Relaxed surfaces of Dy3IrPt2Sn3 (P-62m)

Miller indices refer to the conventional cell with roughly a = 7.5 Å, c = 4.0 Å. A slab's termination, or an adsorbate's site, needn't be the most stable one. Unless it was free, the lattice is the bulk crystal's, which may come from another functional.

A (11-21) slab with C added as an adsorbate (1 C, 9 Dy, 3 Ir, 6 Pt and 9 Sn atoms), relaxed in RPBE with the first 15 atoms held:
28
Lattice="8.5745 0 0 -1.4245 8.4553 0 0 0 22.2449" pbc="T T F"
Pt 6.254 3.869 6.701
Pt 2.776 6.81 6.701
Dy 4.555 1.299 6.85
Sn 7.86 1.594 6.893
Dy 0.524 4.707 6.85
Sn 0.266 8.015 6.893
Dy 5.75 6.8 7.398
Sn 3.662 4.33 7.678
Ir 1.826 2.16 7.85
Pt 6.196 0.567 9.182
Pt -0.47 6.204 9.182
Dy 6.513 3.601 9.446
Dy 2.469 7.021 9.446
Sn 3.712 1.806 9.886
Sn 1.164 3.961 9.886
Dy 0.56 0.662 9.979
Sn 5.578 6.596 10.365
Ir 3.822 4.52 10.552
Pt 8.101 2.765 11.86
Pt 1.381 8.448 11.86
Dy 5.807 0.558 12.189
Dy -0.414 5.819 12.189
Dy 2.505 2.962 12.664
Sn 5.608 3.578 12.826
Sn 2.596 6.124 12.826
Ir 5.253 6.212 12.91
C 6.373 7.536 13.464
Sn 0.593 0.701 13.552

A (11-21) slab (9 Dy, 3 Ir, 6 Pt and 9 Sn atoms), relaxed in RPBE with the first 15 atoms held:
27
Lattice="8.5745 0 0 -1.4245 8.4553 0 0 0 22.2449" pbc="T T F"
Pt 6.254 3.869 6.701
Pt 2.776 6.81 6.701
Dy 4.555 1.299 6.85
Sn 7.86 1.594 6.893
Dy 0.524 4.707 6.85
Sn 0.266 8.015 6.893
Dy 5.75 6.8 7.398
Sn 3.662 4.33 7.678
Ir 1.826 2.16 7.85
Pt 6.196 0.567 9.182
Pt -0.47 6.204 9.182
Dy 6.513 3.601 9.446
Dy 2.469 7.021 9.446
Sn 3.712 1.806 9.886
Sn 1.164 3.961 9.886
Dy 0.552 0.652 9.958
Ir 3.815 4.512 10.489
Sn 5.575 6.593 10.472
Pt 8.088 2.791 11.883
Pt 1.409 8.44 11.883
Dy 5.806 0.744 12.153
Dy -0.231 5.849 12.153
Dy 2.431 2.874 12.634
Sn 5.555 4.026 12.862
Sn 3.047 6.147 12.862
Ir 5.806 6.866 13.066
Sn 0.37 0.438 13.34
